Relaxed structures: P-3m1 SrZn2P2(0001) on Fm-3m HfO2(111)

3 cells of SrZn2P2(0001) on 4 of HfO2(111), with [01-10] along [10-1]; the film is strained by +1.1% and +1.1% in the plane and −0.5% along its normal. The learned potential PET-MAD placed the film on the substrate, for up to three pairs of terminations. DFT then relaxed up to 6 Å on each side of the interface, with the rest of the substrate held and the rest of the film rigid, and the same atoms of each slab alone.

The interface (28 Hf, 56 O, 24 P, 12 Sr and 24 Zn atoms), relaxed in r2SCAN+rVV10:
144
Lattice="7.1247 0 0 -3.5624 6.1702 0 0 0 60.48" pbc="T T F"
O 0.002 2.056 6.554
O 3.564 2.056 6.554
O -1.779 5.141 6.554
O 1.783 5.141 6.554
Hf 1.778 3.079 7.353
Hf 5.341 3.079 7.353
Hf -0.003 6.164 7.353
Hf 3.559 6.164 7.353
O 1.782 1.027 8.085
O 5.344 1.027 8.085
O 0.001 4.112 8.085
O 3.563 4.112 8.085
O 1.781 3.083 9.487
O 5.344 3.083 9.487
O 0 6.168 9.487
O 3.562 6.168 9.487
Hf 1.775 1.026 10.229
Hf 5.337 1.026 10.229
Hf -0.006 4.111 10.229
Hf 3.556 4.111 10.229
O 0 2.055 10.956
O 3.562 2.055 10.956
O -1.782 5.14 10.956
O 1.781 5.14 10.956
O 1.781 1.028 12.424
O 5.343 1.028 12.424
O 0 4.114 12.424
O 3.562 4.114 12.424
Hf 0 2.057 13.151
Hf 3.562 2.057 13.151
Hf -1.781 5.142 13.151
Hf 1.781 5.142 13.151
O 0 0 13.878
O 3.562 0 13.878
O -1.781 3.085 13.878
O 1.781 3.085 13.878
O 0 2.057 15.333
O 3.562 2.057 15.333
O -1.781 5.142 15.333
O 1.781 5.142 15.333
Hf 0 0 16.06
Hf 3.562 0 16.06
Hf -1.781 3.085 16.06
Hf 1.781 3.085 16.06
O 1.781 1.028 16.787
O 5.343 1.028 16.787
O 0 4.114 16.787
O 3.562 4.114 16.787
O 0 0 18.241
O 3.562 0 18.241
O -1.781 3.085 18.241
O 1.781 3.085 18.241
Hf 1.781 1.028 18.968
Hf 5.343 1.028 18.968
Hf 0 4.114 18.968
Hf 3.562 4.114 18.968
O 0 2.057 19.696
O 3.562 2.057 19.696
O -1.781 5.142 19.696
O 1.781 5.142 19.696
O 1.886 0.984 21.136
O 0.011 4.194 21.118
O 5.247 0.968 21.191
O 3.531 4.115 21.237
Hf -0.033 2.107 21.866
Hf 3.541 2.068 21.863
Hf -1.781 5.138 21.939
Hf 1.761 5.119 21.92
O 0.067 0.163 22.596
O 1.656 3.018 22.606
O -1.718 3.091 22.564
O -0.026 6.015 22.846
O 3.561 2.133 23.919
O 2.164 4.968 23.991
O -0.088 2.15 24.17
O -2.028 4.998 24.179
Hf -0.046 0.183 24.709
Hf 5.194 3.024 24.838
Hf 1.783 3.106 24.795
Hf 3.458 0.027 24.904
O 1.753 1.034 25.438
O 5.227 0.912 25.452
O 0.181 4.315 25.596
O 3.512 3.491 25.932
Zn 3.788 2.954 27.874
Zn 0.326 4.881 27.906
Zn 0.348 0.849 28.09
P -0.903 2.863 28.299
P 2.725 0.804 28.393
P 2.67 5.03 28.47
Sr 5.033 0.866 30.425
Sr 1.512 2.91 30.391
Sr -2.051 4.931 30.393
P 0.315 0.845 32.336
P 3.868 2.906 32.348
P 0.311 4.953 32.344
Zn 2.685 0.844 33.002
Zn -0.877 2.901 33.002
Zn 2.685 4.958 33.002
Zn 0.313 0.842 34.845
Zn 3.875 2.899 34.845
Zn 0.313 4.955 34.845
P 2.687 0.843 35.503
P -0.875 2.9 35.503
P 2.687 4.956 35.503
Sr 5.062 0.843 37.444
Sr 1.5 2.9 37.444
Sr -2.063 4.957 37.444
P 0.312 0.845 39.386
P 3.874 2.901 39.386
P 0.312 4.958 39.386
Zn 2.685 0.844 40.043
Zn -0.877 2.901 40.043
Zn 2.685 4.958 40.043
Zn 0.313 0.842 41.885
Zn 3.875 2.899 41.885
Zn 0.313 4.955 41.885
P 2.687 0.843 42.544
P -0.875 2.9 42.544
P 2.687 4.956 42.544
Sr 5.062 0.843 44.485
Sr 1.5 2.9 44.485
Sr -2.063 4.957 44.485
P 0.312 0.845 46.427
P 3.874 2.901 46.427
P 0.312 4.958 46.427
Zn 2.685 0.844 47.084
Zn -0.877 2.901 47.084
Zn 2.685 4.958 47.084
Zn 0.313 0.842 48.926
Zn 3.875 2.899 48.926
Zn 0.313 4.955 48.926
P 2.687 0.842 49.581
P -0.875 2.899 49.581
P 2.687 4.956 49.581
Sr 5.06 0.843 51.504
Sr 1.498 2.9 51.504
Sr -2.065 4.957 51.504
P 0.308 0.842 53.557
P 3.871 2.898 53.557
P 0.308 4.955 53.557
Zn 2.683 0.843 53.892
Zn -0.879 2.899 53.892
Zn 2.683 4.956 53.892

The strained slab of P-3m1 SrZn2P2(0001) alone (24 P, 12 Sr and 24 Zn atoms), relaxed in r2SCAN+rVV10:
60
Lattice="7.1247 0 0 -3.5624 6.1702 0 0 0 40.32" pbc="T T F"
Zn 0.299 0.809 7.234
Zn 3.861 2.866 7.234
Zn 0.298 4.925 7.232
P 2.673 0.808 7.569
P -0.889 2.866 7.57
P 2.673 4.922 7.567
Sr 5.049 0.808 9.619
Sr 1.485 2.865 9.617
Sr -2.076 4.921 9.619
P 0.3 0.809 11.542
P 3.863 2.865 11.542
P 0.3 4.922 11.541
Zn 2.675 0.809 12.198
Zn -0.887 2.866 12.198
Zn 2.675 4.923 12.198
Zn 0.303 0.807 14.04
Zn 3.865 2.864 14.04
Zn 0.303 4.92 14.04
P 2.677 0.808 14.699
P -0.885 2.865 14.699
P 2.677 4.921 14.699
Sr 5.052 0.808 16.64
Sr 1.489 2.865 16.64
Sr -2.073 4.922 16.64
P 0.302 0.81 18.582
P 3.864 2.867 18.582
P 0.302 4.923 18.582
Zn 2.675 0.809 19.238
Zn -0.887 2.866 19.238
Zn 2.675 4.923 19.238
Zn 0.303 0.807 21.081
Zn 3.865 2.864 21.081
Zn 0.303 4.92 21.081
P 2.677 0.808 21.74
P -0.885 2.865 21.74
P 2.677 4.921 21.74
Sr 5.052 0.808 23.681
Sr 1.489 2.865 23.681
Sr -2.073 4.922 23.681
P 0.302 0.81 25.622
P 3.864 2.867 25.622
P 0.302 4.923 25.622
Zn 2.675 0.809 26.279
Zn -0.887 2.866 26.279
Zn 2.675 4.923 26.279
Zn 0.303 0.807 28.122
Zn 3.865 2.864 28.122
Zn 0.303 4.92 28.122
P 2.677 0.807 28.777
P -0.885 2.864 28.777
P 2.677 4.921 28.777
Sr 5.05 0.809 30.7
Sr 1.488 2.865 30.7
Sr -2.075 4.922 30.7
P 0.298 0.807 32.753
P 3.861 2.864 32.753
P 0.298 4.92 32.753
Zn 2.673 0.808 33.088
Zn -0.889 2.865 33.088
Zn 2.673 4.921 33.088
